Relaxed structures from a DFT study of Ga on Ge's site in free-standing monolayer GeSe (puckered)

They can include metastable forms and reference structures, such as a clean host or a free molecule. Learned potentials proposed many of the starting structures, and made any amorphous part.

A slab (GaGe49Se50, charge -1), relaxed in HSE06:
100
Lattice="18.9911 0 0 0 23.0254 0 0 0 19" pbc="T T F"
Se 1.826 20.985 7.418
Ge 3.592 22.849 7.401
Ge 18.943 22.799 7.586
Ge 3.825 18.315 7.702
Ge 18.962 18.339 7.738
Ge 18.978 13.765 7.837
Se 1.888 16.614 7.838
Ge 15.155 18.355 7.798
Se 17.005 21.146 7.778
Ge 15.169 22.966 7.804
Ge 15.198 9.12 7.945
Ge 0.002 9.157 7.935
Ge 3.807 13.763 7.856
Ge 7.62 13.763 7.895
Ge 11.389 13.79 7.903
Ge 15.177 13.798 7.884
Se 5.741 16.591 7.904
Se 13.241 16.639 7.938
Se 17.056 16.611 7.898
Ge 7.564 18.416 7.856
Ge 11.364 18.414 7.861
Se 13.253 21.265 7.941
Ge 11.347 23.009 7.93
Se 17.183 2.821 7.957
Ge 11.349 4.51 8.025
Ge 15.242 4.517 7.951
Ge 0.098 4.581 7.964
Ge 3.874 4.553 8.041
Ge 11.431 9.126 7.957
Ge 3.813 9.194 7.959
Ge 7.624 9.195 7.978
Se 1.898 12.042 7.988
Se 5.714 12.038 8.016
Se 9.52 12.031 8.042
Se 13.284 12.068 8.028
Se 17.067 12.053 7.992
Se 9.459 16.696 7.991
Se 9.421 21.315 7.998
Se 5.58 21.364 8.048
Ge 7.489 0.068 8.053
Se 13.298 2.811 8.053
Se 1.984 2.927 8.058
Ge 7.496 4.442 8.097
Se 9.514 7.437 8.092
Se 13.316 7.376 8.112
Se 17.105 7.418 8.099
Se 1.916 7.462 8.086
Se 5.724 7.495 8.112
Se 9.453 2.776 8.217
Se 5.621 2.737 8.475
Ga 2.654 0.889 9.531
Ge 1.94 20.717 9.908
Se 0.172 0.239 10.044
Se 3.757 18.888 10.13
Se 15.197 18.934 10.238
Se 0.033 18.984 10.172
Se 15.299 0.465 10.264
Ge 17.354 2.077 10.34
Se 3.786 14.386 10.291
Se 7.597 14.373 10.337
Se 11.379 14.408 10.345
Se 15.181 14.404 10.327
Se 18.984 14.384 10.272
Ge 1.888 16.129 10.316
Se 7.521 19.014 10.31
Se 11.377 18.973 10.303
Ge 17.112 20.691 10.256
Se 11.444 0.446 10.404
Se 15.252 5.041 10.412
Se 0.033 5.125 10.43
Se 3.796 9.803 10.405
Se 7.619 9.795 10.425
Se 11.425 9.756 10.397
Se 15.197 9.778 10.377
Se 18.982 9.796 10.374
Ge 5.691 16.115 10.368
Ge 9.475 16.127 10.444
Ge 13.279 16.146 10.402
Ge 17.09 16.126 10.362
Ge 9.441 20.733 10.434
Ge 13.299 20.671 10.39
Se 7.581 0.396 10.537
Ge 13.374 2.176 10.483
Se 11.412 5.104 10.464
Se 3.811 5.241 10.486
Se 7.614 5.22 10.492
Ge 9.532 6.89 10.549
Ge 1.887 11.529 10.456
Ge 5.707 11.523 10.484
Ge 9.534 11.502 10.501
Ge 13.304 11.5 10.483
Ge 17.083 11.519 10.453
Ge 5.567 20.699 10.454
Ge 13.352 6.778 10.561
Ge 17.126 6.81 10.556
Ge 1.894 6.907 10.556
Ge 5.699 6.953 10.582
Ge 9.477 2.102 10.655
Ge 5.785 2.391 11.004
Se 3.704 1.316 11.599

A slab (GaGe49Se50, charge -2, net moment 1 μB), relaxed in r2SCAN+rVV10:
100
Lattice="18.8253 0 0 0 23.1651 0 0 0 19" pbc="T T F"
Se 1.637 3.476 7.147
Ge 18.575 4.657 7.981
Ge 15.032 4.44 8.532
Se 16.869 2.692 8.606
Ge 11.208 4.555 8.742
Ge 15.097 23.09 8.729
Ge 0.289 0.103 8.786
Se 13.083 2.8 8.796
Se 16.971 7.608 8.844
Ge 11.234 9.206 8.847
Ge 0.1 9.261 8.838
Ge 15.07 9.293 8.832
Ge 7.503 23.056 8.846
Ge 11.278 23.054 8.796
Se 9.291 2.874 8.919
Ge 7.283 4.548 8.897
Se 13.174 7.541 8.876
Ge 3.799 9.236 8.913
Ge 7.445 9.163 8.904
Ge 0.021 13.911 8.936
Ge 11.305 13.902 8.948
Ge 15.054 13.882 8.907
Ge 0.001 18.528 8.911
Ge 11.306 18.509 8.932
Ge 15.092 18.56 8.894
Se 13.164 21.343 8.943
Se 17.01 21.439 8.873
Se 5.422 2.788 8.973
Se 9.356 7.464 8.996
Se 13.173 12.148 9.044
Se 16.957 12.177 9.013
Ge 3.788 13.927 8.981
Ge 7.532 13.92 8.992
Se 13.211 16.807 9.04
Se 16.943 16.788 9.036
Ge 3.788 18.544 8.981
Ge 7.542 18.534 8.987
Se 1.91 21.294 8.977
Se 5.685 21.293 8.979
Se 9.406 21.332 9.009
Ge 3.666 23.129 8.956
Se 1.961 7.533 9.061
Se 5.589 7.454 9.126
Se 1.908 12.199 9.076
Se 5.657 12.196 9.115
Se 9.415 12.189 9.064
Se 1.898 16.803 9.071
Se 5.661 16.795 9.111
Se 9.429 16.766 9.073
Ge 3.04 4.082 9.208
Ga 2.115 1.907 10.178
Se 0.164 4.964 10.601
Se 15.111 5.085 10.981
Ge 16.984 2.398 11.104
Se 11.299 0.558 11.219
Se 15.098 0.584 11.155
Se 0.105 0.771 11.215
Se 11.316 5.136 11.194
Ge 17.152 6.638 11.161
Se 7.533 0.54 11.282
Ge 13.196 2.273 11.261
Ge 13.257 6.822 11.281
Se 11.295 9.766 11.306
Se 15.079 9.785 11.301
Se 18.822 9.841 11.301
Se 18.796 19.127 11.34
Se 15.099 19.176 11.326
Ge 16.974 20.954 11.316
Ge 5.558 2.215 11.415
Ge 9.388 2.274 11.358
Se 7.466 5.11 11.354
Ge 9.376 6.799 11.429
Se 3.761 9.829 11.382
Se 7.544 9.826 11.355
Se 3.764 14.507 11.433
Se 7.551 14.49 11.444
Se 11.331 14.482 11.396
Se 15.069 14.462 11.356
Se 18.82 14.492 11.386
Se 3.769 19.139 11.424
Se 7.569 19.07 11.432
Se 11.331 19.097 11.376
Ge 1.867 20.863 11.439
Ge 5.674 20.882 11.432
Ge 13.194 20.873 11.403
Se 3.788 0.39 11.452
Ge 1.756 6.797 11.511
Ge 9.432 11.521 11.491
Ge 13.181 11.488 11.477
Ge 16.944 11.542 11.451
Ge 1.874 11.55 11.515
Ge 1.874 16.237 11.516
Ge 9.443 16.227 11.519
Ge 13.209 16.217 11.484
Ge 16.931 16.215 11.482
Ge 9.433 20.816 11.474
Ge 5.658 11.538 11.552
Ge 5.667 16.226 11.556
Ge 5.628 6.944 11.652
Se 3.745 5.378 11.853

A slab (GaGe49Se50, charge -2, net moment 1 μB), relaxed in r2SCAN+rVV10:
100
Lattice="18.8253 0 0 0 23.1651 0 0 0 19" pbc="T T F"
Ge 7.53 9.232 8.041
Ge 11.296 9.221 8.029
Ge 15.062 9.232 8.042
Ge 0.004 13.868 8.02
Ge 3.762 13.868 8.02
Ge 7.525 13.864 8
Ge 11.296 13.867 7.989
Ge 15.066 13.864 8
Ge 11.296 18.44 7.965
Ge 7.54 18.486 8.003
Ge 15.051 18.486 8.003
Ge 7.551 23.091 8.035
Ge 11.296 23.095 8.02
Ge 15.041 23.091 8.035
Ge 0.04 4.539 8.109
Ge 3.727 4.539 8.109
Ge 7.491 4.562 8.095
Ge 11.296 4.596 8.069
Ge 15.1 4.562 8.096
Ge 0.007 9.218 8.057
Ge 3.759 9.218 8.056
Se 9.409 16.732 8.134
Se 13.183 16.732 8.134
Ge 3.769 18.536 8.052
Ge 18.823 18.536 8.052
Ge 18.813 -0.002 8.17
Se 9.412 2.879 8.23
Se 13.18 2.879 8.231
Se 1.883 7.495 8.233
Se 5.652 7.519 8.225
Se 9.409 7.511 8.222
Se 13.182 7.51 8.223
Se 16.94 7.518 8.226
Se 1.883 12.146 8.192
Se 5.638 12.144 8.182
Se 16.953 12.145 8.182
Se 9.409 12.151 8.169
Se 13.183 12.151 8.169
Se 1.883 16.809 8.186
Se 5.637 16.788 8.166
Se 16.954 16.788 8.166
Se 1.883 21.428 8.227
Se 5.675 21.378 8.161
Se 9.433 21.368 8.17
Se 13.159 21.368 8.17
Se 16.918 21.378 8.163
Ge 3.779 23.162 8.169
Se 5.636 2.833 8.289
Se 16.956 2.833 8.289
Se 1.883 2.866 8.336
Se 11.296 19.014 10.435
Se 7.581 0.491 10.5
Se 11.296 0.523 10.487
Se 15.011 0.491 10.501
Se 7.53 5.202 10.541
Se 11.296 5.201 10.525
Se 15.061 5.203 10.542
Se 0 9.846 10.509
Se 3.766 9.845 10.509
Se 7.536 9.859 10.495
Se 11.296 9.858 10.482
Se 15.055 9.859 10.495
Se 0.003 14.478 10.475
Se 3.764 14.479 10.475
Se 7.525 14.463 10.46
Se 11.296 14.457 10.455
Se 15.067 14.464 10.46
Se 7.549 19.05 10.459
Se 15.043 19.05 10.459
Se 3.779 19.112 10.507
Se 18.813 19.111 10.507
Se 3.828 0.433 10.61
Se 18.763 0.434 10.611
Se 3.781 5.215 10.567
Se 18.811 5.215 10.568
Ge 5.649 11.569 10.648
Ge 9.418 11.579 10.64
Ge 13.174 11.579 10.64
Ge 16.942 11.569 10.648
Ge 1.883 16.202 10.634
Ge 5.654 16.194 10.624
Ge 9.415 16.179 10.608
Ge 13.177 16.179 10.608
Ge 16.938 16.194 10.624
Ge 9.434 20.743 10.628
Ge 13.158 20.744 10.628
Ge 5.675 20.83 10.621
Ge 16.917 20.83 10.622
Ge 5.645 2.152 10.738
Ge 9.419 2.232 10.676
Ge 13.173 2.232 10.677
Ge 16.946 2.154 10.738
Ge 1.883 6.913 10.704
Ge 5.648 6.93 10.691
Ge 9.41 6.917 10.686
Ge 13.181 6.917 10.687
Ge 16.944 6.929 10.692
Ge 1.883 11.564 10.655
Ge 1.883 20.841 10.663
Ga 1.885 2.335 11.035

A slab (GaGe49Se50, charge +1), relaxed in HSE06:
100
Lattice="18.9911 0 0 0 23.0254 0 0 0 19" pbc="T T F"
Se 1.899 3.028 7.993
Ge 7.66 4.632 8.235
Ge 15.129 4.632 8.235
Ge 3.908 4.723 8.161
Ge 18.881 4.723 8.16
Ge 3.855 22.914 8.203
Ge 18.935 22.914 8.203
Se 5.728 2.914 8.261
Se 17.061 2.914 8.262
Ge 11.395 4.607 8.254
Ge 3.81 9.203 8.329
Ge 18.979 9.203 8.33
Ge 3.8 18.323 8.35
Ge 7.606 22.99 8.269
Ge 11.395 22.988 8.293
Ge 15.184 22.99 8.269
Se 9.514 2.863 8.359
Se 13.276 2.863 8.359
Se 5.694 7.448 8.432
Se 17.095 7.448 8.432
Se 1.899 7.473 8.387
Se 9.496 7.476 8.422
Se 13.293 7.476 8.422
Ge 7.596 9.201 8.364
Ge 11.395 9.216 8.368
Ge 15.194 9.202 8.364
Ge 3.803 13.767 8.396
Ge 7.606 13.761 8.407
Ge 11.395 13.751 8.421
Ge 15.183 13.761 8.408
Ge 18.987 13.767 8.396
Ge -0.001 18.323 8.35
Ge 7.6 18.353 8.386
Ge 11.395 18.377 8.39
Ge 15.19 18.353 8.386
Se 5.705 21.227 8.45
Se 1.899 21.251 8.408
Se 1.899 12.038 8.498
Se 5.705 12.039 8.512
Se 9.498 12.018 8.53
Se 13.292 12.018 8.53
Se 17.084 12.039 8.512
Se 1.899 16.604 8.508
Se 5.707 16.616 8.52
Se 9.502 16.645 8.548
Se 13.288 16.645 8.548
Se 17.083 16.616 8.52
Se 17.085 21.228 8.45
Se 9.486 21.262 8.454
Se 13.304 21.262 8.454
Ga 1.9 1.844 10.005
Se 0.037 5.06 10.635
Se 3.761 5.06 10.636
Se 7.569 0.636 10.7
Se 11.395 0.572 10.736
Se 15.221 0.636 10.7
Se 3.825 0.678 10.706
Se 18.965 0.679 10.706
Ge 5.762 2.458 10.727
Ge 17.028 2.458 10.727
Se 7.599 5.121 10.715
Se 11.395 5.149 10.724
Se 15.191 5.121 10.715
Ge 9.512 2.324 10.825
Ge 13.278 2.324 10.825
Ge 1.899 6.832 10.814
Se 0.004 9.704 10.799
Se 3.794 9.704 10.799
Se 7.585 9.692 10.834
Se 11.395 9.693 10.847
Se 15.205 9.692 10.835
Se 0.012 18.954 10.801
Se 3.787 18.954 10.801
Se 7.588 18.983 10.837
Se 11.395 19.019 10.835
Se 15.202 18.983 10.837
Ge 5.675 6.814 10.873
Ge 17.115 6.815 10.873
Ge 9.498 6.877 10.867
Ge 13.291 6.878 10.867
Ge 1.899 11.439 10.948
Se -0.001 14.319 10.859
Se 3.8 14.319 10.859
Se 7.601 14.327 10.869
Se 11.395 14.323 10.88
Se 15.189 14.327 10.869
Ge 1.9 20.68 10.891
Ge 5.686 20.677 10.927
Ge 9.487 20.737 10.926
Ge 13.303 20.737 10.926
Ge 17.105 20.677 10.927
Ge 5.69 11.435 10.963
Ge 9.489 11.423 10.984
Ge 13.301 11.423 10.984
Ge 17.099 11.435 10.963
Ge 1.899 16.046 10.977
Ge 5.697 16.05 10.985
Ge 9.498 16.055 11.007
Ge 13.291 16.055 11.007
Ge 17.093 16.05 10.985

A slab (GaGe49Se50, net moment 1 μB), relaxed in HSE06:
100
Lattice="18.9911 0 0 0 23.0254 0 0 0 19" pbc="T T F"
Se 1.899 2.886 8.11
Ge 3.833 4.58 8.134
Ge 18.957 4.58 8.134
Ge 7.609 4.558 8.206
Ge 11.395 4.568 8.223
Ge 15.18 4.558 8.206
Ge 7.603 22.96 8.237
Ge 11.395 22.953 8.242
Ge 15.187 22.96 8.237
Se 5.712 2.822 8.289
Se 9.506 2.83 8.335
Se 13.284 2.83 8.335
Se 17.077 2.822 8.289
Se 1.899 7.435 8.345
Ge 0 9.17 8.259
Ge 3.799 9.17 8.259
Ge 7.593 9.184 8.283
Ge 11.395 9.19 8.285
Ge 15.197 9.184 8.282
Ge -0.001 13.777 8.306
Ge 3.799 13.777 8.306
Ge 7.598 13.774 8.318
Ge 11.395 13.774 8.33
Ge 15.191 13.774 8.317
Ge 0 18.37 8.293
Ge 3.799 18.37 8.293
Ge 7.596 18.37 8.304
Ge 11.395 18.366 8.304
Ge 15.194 18.37 8.303
Ge 3.812 22.984 8.264
Ge 18.978 22.984 8.264
Se 5.699 7.445 8.366
Se 17.091 7.445 8.365
Se 9.495 7.457 8.367
Se 13.294 7.457 8.367
Se 1.899 12.049 8.409
Se 5.698 12.046 8.419
Se 9.496 12.042 8.435
Se 13.293 12.042 8.435
Se 17.091 12.046 8.418
Se 1.899 16.642 8.421
Se 5.697 16.641 8.426
Se 9.494 16.638 8.433
Se 13.295 16.638 8.433
Se 17.092 16.641 8.425
Se 5.698 21.238 8.381
Se 9.496 21.224 8.381
Se 13.293 21.224 8.381
Se 17.092 21.238 8.381
Se 1.899 21.266 8.39
Ga 1.899 2.185 10.496
Se 0.022 5.055 10.612
Se 3.777 5.055 10.613
Se 7.6 0.545 10.681
Se 11.395 0.529 10.689
Se 15.189 0.545 10.68
Se 3.824 0.574 10.721
Se 18.965 0.574 10.72
Se 7.593 5.117 10.668
Se 11.395 5.135 10.681
Se 15.196 5.117 10.667
Se 0.006 9.716 10.719
Se 3.792 9.716 10.72
Se 7.588 9.717 10.746
Se 15.202 9.717 10.745
Se 0.004 18.965 10.743
Se 3.795 18.965 10.743
Ge 5.718 2.302 10.759
Ge 9.502 2.264 10.793
Ge 13.288 2.264 10.792
Ge 17.072 2.301 10.758
Ge 1.899 6.796 10.783
Ge 5.67 6.81 10.807
Ge 17.12 6.81 10.806
Ge 9.488 6.856 10.813
Ge 13.301 6.856 10.813
Se 11.395 9.719 10.751
Se 0.003 14.34 10.763
Se 3.795 14.34 10.763
Se 7.592 14.342 10.774
Se 11.395 14.344 10.785
Se 15.198 14.342 10.773
Se 7.591 18.961 10.754
Se 11.395 18.957 10.755
Se 15.199 18.961 10.753
Ge 1.899 20.699 10.846
Ge 5.693 20.696 10.843
Ge 9.494 20.69 10.844
Ge 13.295 20.69 10.844
Ge 17.096 20.696 10.842
Ge 1.899 11.448 10.858
Ge 5.687 11.446 10.869
Ge 9.49 11.446 10.885
Ge 13.299 11.446 10.884
Ge 17.103 11.447 10.868
Ge 1.899 16.072 10.877
Ge 5.692 16.072 10.882
Ge 9.492 16.073 10.89
Ge 13.298 16.074 10.889
Ge 17.097 16.072 10.881

A slab (GaGe49Se50, net moment 1 μB), relaxed in HSE06:
100
Lattice="18.9911 0 0 0 23.0254 0 0 0 19" pbc="T T F"
Se 1.899 2.9 8.132
Ge 3.831 4.596 8.151
Ge 7.607 4.576 8.215
Ge 11.395 4.585 8.228
Ge 15.182 4.576 8.216
Ge 18.958 4.596 8.152
Ge 0.003 9.183 8.24
Ge 3.796 9.183 8.24
Se 5.711 2.84 8.312
Se 17.078 2.84 8.313
Se 1.899 7.447 8.343
Se 9.494 7.473 8.348
Se 13.296 7.473 8.349
Ge 7.589 9.198 8.256
Ge 11.395 9.205 8.254
Ge 15.2 9.198 8.257
Ge 0 13.804 8.281
Ge 3.798 13.804 8.28
Ge 7.596 13.799 8.284
Ge 11.395 13.796 8.291
Ge 15.194 13.798 8.284
Ge 0.001 18.406 8.294
Ge 3.797 18.406 8.294
Ge 7.595 18.405 8.3
Ge 11.395 18.399 8.298
Ge 15.195 18.404 8.301
Ge 3.81 23.017 8.288
Ge 7.603 22.989 8.257
Ge 11.395 22.982 8.259
Ge 15.187 22.989 8.257
Ge 18.979 23.018 8.289
Se 9.505 2.849 8.351
Se 13.285 2.849 8.351
Se 5.695 7.458 8.356
Se 17.094 7.459 8.356
Se 1.899 12.074 8.384
Se 5.696 12.07 8.388
Se 9.494 12.065 8.396
Se 13.295 12.065 8.396
Se 17.094 12.07 8.389
Se 1.899 16.675 8.412
Se 5.695 16.675 8.413
Se 9.493 16.671 8.415
Se 13.297 16.671 8.416
Se 17.095 16.675 8.414
Se 1.899 21.298 8.41
Se 5.697 21.268 8.396
Se 9.497 21.253 8.394
Se 13.293 21.253 8.395
Se 17.093 21.268 8.397
Ga 1.9 2.217 10.524
Se 0.021 5.081 10.628
Se 3.777 5.08 10.627
Se 3.823 0.602 10.746
Se 7.603 0.569 10.702
Se 11.395 0.553 10.707
Se 15.187 0.569 10.703
Se 18.967 0.602 10.746
Se 7.595 5.148 10.673
Se 15.195 5.149 10.673
Se 11.395 5.168 10.682
Se 0.006 9.745 10.698
Se 3.793 9.745 10.697
Se 7.589 9.745 10.716
Se 11.395 9.746 10.717
Se 15.2 9.745 10.717
Se 0.002 14.362 10.74
Se 3.797 14.362 10.739
Se 7.594 14.36 10.741
Se 11.395 14.36 10.748
Se 15.196 14.36 10.742
Se 0.003 18.985 10.748
Se 3.796 18.985 10.748
Ge 5.722 2.325 10.785
Ge 9.504 2.29 10.811
Ge 13.286 2.29 10.811
Ge 17.067 2.325 10.785
Ge 1.899 6.821 10.785
Ge 5.668 6.839 10.802
Ge 17.121 6.839 10.802
Ge 9.489 6.891 10.799
Ge 13.3 6.891 10.8
Ge 1.9 11.476 10.833
Ge 5.688 11.475 10.838
Ge 9.491 11.474 10.847
Ge 13.299 11.474 10.847
Ge 17.102 11.475 10.839
Se 7.592 18.979 10.754
Se 11.395 18.974 10.753
Se 15.197 18.979 10.755
Ge 1.899 16.093 10.865
Ge 5.695 16.092 10.866
Ge 9.493 16.09 10.868
Ge 13.296 16.09 10.868
Ge 17.095 16.091 10.866
Ge 1.899 20.719 10.864
Ge 5.696 20.715 10.856
Ge 9.496 20.707 10.856
Ge 13.293 20.707 10.856
Ge 17.094 20.715 10.857

A slab (GaGe49Se50, charge -1), relaxed in HSE06:
100
Lattice="18.9911 0 0 0 23.0254 0 0 0 19" pbc="T T F"
Ge 0.01 9.162 8.04
Ge 3.788 9.162 8.04
Ge 7.588 9.181 8.036
Ge 11.395 9.172 8.028
Ge 15.202 9.181 8.036
Ge 0.009 13.805 8.022
Ge 3.79 13.805 8.022
Ge 7.583 13.805 8.011
Ge 11.395 13.814 8.011
Ge 15.207 13.805 8.011
Ge 11.395 18.347 7.989
Ge 7.595 18.401 8.021
Ge 15.195 18.401 8.021
Ge 7.615 22.955 8.043
Ge 11.395 22.956 8.031
Ge 15.175 22.955 8.043
Ge 0.042 4.491 8.087
Ge 3.757 4.491 8.087
Ge 7.548 4.523 8.09
Ge 15.242 4.523 8.09
Ge 11.395 4.567 8.07
Se 1.899 12.071 8.141
Se 5.682 12.071 8.131
Se 9.488 12.082 8.117
Se 13.302 12.082 8.117
Se 17.108 12.071 8.131
Se 9.486 16.627 8.083
Se 13.304 16.627 8.083
Se 5.678 16.693 8.126
Se 17.112 16.693 8.126
Ge 0.002 18.459 8.065
Ge 3.797 18.459 8.065
Se 5.723 21.24 8.122
Se 9.517 21.218 8.129
Se 13.273 21.218 8.129
Se 17.067 21.24 8.123
Ge 3.809 0.014 8.193
Ge 18.981 0.014 8.193
Se 9.493 2.841 8.19
Se 13.296 2.841 8.19
Se 1.899 7.431 8.177
Se 5.699 7.457 8.173
Se 9.49 7.452 8.17
Se 13.299 7.452 8.17
Se 17.091 7.457 8.173
Se 1.899 16.72 8.15
Se 1.899 21.296 8.194
Se 1.899 2.814 8.267
Se 5.685 2.778 8.255
Se 17.105 2.778 8.255
Se 11.395 18.878 10.448
Se 7.657 0.462 10.506
Se 11.395 0.502 10.488
Se 15.133 0.462 10.507
Se 3.809 5.165 10.544
Se 7.593 5.157 10.528
Se 11.395 5.159 10.517
Se 15.197 5.157 10.528
Se 18.981 5.165 10.544
Se 0.003 9.773 10.489
Se 3.796 9.773 10.489
Se 7.598 9.791 10.481
Se 11.395 9.793 10.468
Se 15.192 9.791 10.481
Se 0.007 14.389 10.471
Se 3.792 14.389 10.471
Se 7.583 14.376 10.46
Se 11.395 14.371 10.461
Se 15.207 14.376 10.461
Ge 9.49 16.106 10.542
Ge 13.3 16.106 10.542
Se 7.612 18.926 10.469
Se 15.178 18.926 10.47
Se 3.81 19.001 10.517
Se 18.98 19.001 10.517
Se 3.885 0.384 10.641
Se 18.904 0.384 10.641
Ge 9.502 2.222 10.632
Ge 13.287 2.222 10.632
Ge 1.899 6.869 10.646
Ge 5.688 6.886 10.634
Ge 9.486 6.879 10.625
Ge 13.303 6.879 10.625
Ge 17.102 6.886 10.635
Ge 1.899 11.499 10.596
Ge 5.69 11.507 10.585
Ge 9.495 11.522 10.571
Ge 13.295 11.522 10.571
Ge 17.1 11.507 10.585
Ge 1.899 16.127 10.591
Ge 5.693 16.119 10.574
Ge 17.096 16.119 10.574
Ge 9.512 20.625 10.58
Ge 13.278 20.625 10.58
Ge 1.899 20.744 10.631
Ge 5.713 20.735 10.582
Ge 17.076 20.735 10.582
Ge 5.701 2.127 10.707
Ge 17.088 2.127 10.707
Ga 1.899 2.341 11.011

A slab (GaGe49Se50, charge +1), relaxed in rev-vdW-DF2:
100
Lattice="19.7983 0 0 0 21.4263 0 0 0 19" pbc="T T F"
Se 1.979 2.638 7.919
Ge 3.998 4.369 8.231
Ge 19.759 4.369 8.23
Ge 3.948 0.043 8.35
Se 5.961 2.593 8.267
Se 17.797 2.593 8.267
Se 1.98 6.912 8.296
Se 5.922 6.854 8.35
Se 17.835 6.855 8.348
Ge 0.011 0.044 8.351
Ge 7.913 0.055 8.431
Ge 15.845 0.053 8.431
Se 9.904 2.578 8.376
Se 13.853 2.577 8.376
Ge 11.879 4.34 8.418
Ge 15.814 4.35 8.374
Ge 7.944 4.351 8.376
Se 9.895 6.884 8.376
Se 13.862 6.885 8.376
Ge 0 8.658 8.411
Ge 3.959 8.657 8.412
Se 1.98 11.165 8.409
Se 5.96 11.168 8.437
Se 17.798 11.168 8.437
Se 1.98 15.412 8.43
Se 1.98 19.697 8.361
Se 5.914 19.725 8.422
Se 9.889 19.715 8.436
Se 13.868 19.714 8.436
Se 17.845 19.724 8.423
Ge 11.879 0.042 8.46
Ge 7.919 8.624 8.481
Ge 11.878 8.642 8.492
Ge 15.838 8.626 8.481
Se 9.901 11.114 8.483
Se 13.856 11.113 8.483
Ge 3.967 12.921 8.496
Ge 7.921 12.914 8.527
Ge 15.836 12.914 8.527
Ge 19.791 12.921 8.496
Se 5.967 15.412 8.457
Se 9.913 15.444 8.508
Se 13.844 15.443 8.508
Se 17.79 15.411 8.457
Ge 3.969 17.164 8.467
Ge 7.933 17.188 8.522
Ge 11.879 17.223 8.539
Ge 15.825 17.188 8.522
Ge 19.789 17.164 8.467
Ge 11.879 12.873 8.569
Ga 1.981 2.22 10.329
Ge 5.94 2.278 10.798
Ge 17.819 2.279 10.799
Se 0.16 4.547 10.783
Se 3.797 4.545 10.783
Ge 1.98 6.441 10.794
Ge 5.893 6.404 10.839
Ge 17.863 6.407 10.838
Se 7.875 0.475 10.941
Se 15.884 0.476 10.94
Se 0.114 0.608 10.875
Se 3.846 0.605 10.873
Ge 9.893 2.212 10.898
Ge 13.866 2.213 10.898
Se 7.884 4.721 10.908
Se 11.879 4.734 10.937
Se 15.873 4.722 10.906
Ge 9.897 6.486 10.89
Ge 13.861 6.487 10.89
Se 0.005 8.991 10.94
Se 3.955 8.991 10.94
Ge 1.98 10.754 10.924
Ge 1.98 19.343 10.895
Ge 5.923 19.349 10.945
Ge 17.835 19.35 10.945
Se 11.88 0.451 10.976
Se 7.874 8.933 11.01
Se 15.883 8.934 11.011
Se 11.878 8.951 11.032
Ge 5.916 10.742 10.954
Ge 9.875 10.697 10.996
Ge 13.881 10.697 10.996
Ge 17.842 10.742 10.954
Se -0.001 13.28 11.017
Se 3.96 13.28 11.017
Se 7.927 13.281 11.049
Se 15.831 13.28 11.048
Ge 1.98 15.04 10.958
Ge 5.941 15.037 10.982
Ge 9.903 15.033 11.027
Ge 13.854 15.033 11.027
Ge 17.816 15.037 10.982
Se 0.009 17.577 10.979
Se 3.95 17.577 10.979
Se 7.89 17.612 11.036
Se 15.868 17.612 11.037
Ge 9.891 19.378 10.962
Ge 13.866 19.378 10.962
Se 11.879 13.264 11.081
Se 11.879 17.628 11.054

A slab (GaGe49Se50, net moment 1 μB), relaxed in rev-vdW-DF2:
100
Lattice="19.7983 0 0 0 21.4263 0 0 0 19" pbc="T T F"
Se 1.98 2.577 8.07
Se 5.943 2.548 8.268
Se 17.815 2.548 8.267
Se 9.9 2.569 8.297
Se 13.858 2.569 8.296
Ge 0.015 4.297 8.271
Ge 3.945 4.298 8.272
Ge 7.91 4.316 8.338
Ge 15.848 4.314 8.336
Se 1.98 6.859 8.274
Se 5.935 6.856 8.286
Se 9.894 6.861 8.294
Se 13.863 6.862 8.293
Se 17.823 6.856 8.284
Ge 0.002 8.616 8.349
Se 9.903 11.137 8.337
Se 13.855 11.136 8.337
Se 1.98 11.153 8.314
Se 5.945 11.154 8.321
Se 17.813 11.154 8.321
Se 1.98 15.428 8.326
Se 5.945 15.423 8.331
Se 9.9 15.429 8.336
Se 13.857 15.429 8.336
Se 17.813 15.422 8.33
Se 1.98 19.711 8.312
Se 5.936 19.708 8.294
Se 9.902 19.695 8.31
Se 13.856 19.695 8.309
Se 17.822 19.707 8.293
Ge 7.915 0.031 8.352
Ge 11.879 0.028 8.36
Ge 15.843 0.03 8.351
Ge 0.016 0.062 8.377
Ge 3.944 0.063 8.376
Ge 11.879 4.328 8.35
Ge 3.957 8.616 8.35
Ge 7.912 8.614 8.375
Ge 11.879 8.617 8.374
Ge 15.846 8.614 8.374
Ge -0.001 12.912 8.39
Ge 3.961 12.912 8.39
Ge 7.922 12.908 8.395
Ge 11.879 12.902 8.418
Ge 15.836 12.908 8.394
Ge 3.963 17.189 8.381
Ge 7.914 17.194 8.4
Ge 11.879 17.192 8.395
Ge 15.844 17.194 8.4
Ge 19.795 17.188 8.381
Ga 1.98 2.226 10.652
Ge 5.932 2.17 10.795
Ge 9.897 2.183 10.814
Ge 13.861 2.183 10.813
Ge 17.826 2.172 10.794
Se 0.057 4.631 10.818
Se 3.901 4.631 10.82
Ge 1.979 6.43 10.788
Ge 5.9 6.423 10.792
Ge 17.857 6.424 10.791
Ge 9.889 6.471 10.81
Ge 13.869 6.471 10.809
Ge 1.98 10.75 10.829
Ge 5.931 10.75 10.838
Ge 17.827 10.75 10.837
Ge 1.98 15.048 10.846
Ge 1.98 19.341 10.831
Ge 9.893 19.328 10.833
Ge 13.865 19.329 10.832
Ge 5.917 19.365 10.817
Ge 17.841 19.365 10.815
Se 3.962 0.436 10.896
Se 7.921 0.418 10.871
Se 11.879 0.426 10.877
Se 15.838 0.418 10.871
Se 19.795 0.437 10.897
Se 7.902 4.712 10.857
Se 11.879 4.721 10.866
Se 15.856 4.712 10.855
Se 0 8.994 10.87
Se 3.959 8.994 10.87
Se 7.905 8.978 10.895
Se 11.879 8.981 10.898
Se 15.853 8.978 10.895
Ge 9.891 10.736 10.852
Ge 13.866 10.736 10.852
Se 0.002 13.287 10.907
Se 3.958 13.287 10.907
Se 7.92 13.285 10.912
Se 11.879 13.287 10.93
Se 15.838 13.285 10.911
Ge 5.941 15.045 10.851
Ge 9.897 15.049 10.857
Ge 13.861 15.05 10.856
Ge 17.817 15.045 10.85
Se -0.001 17.579 10.894
Se 3.96 17.579 10.895
Se 7.908 17.582 10.912
Se 11.879 17.57 10.913
Se 15.851 17.583 10.911
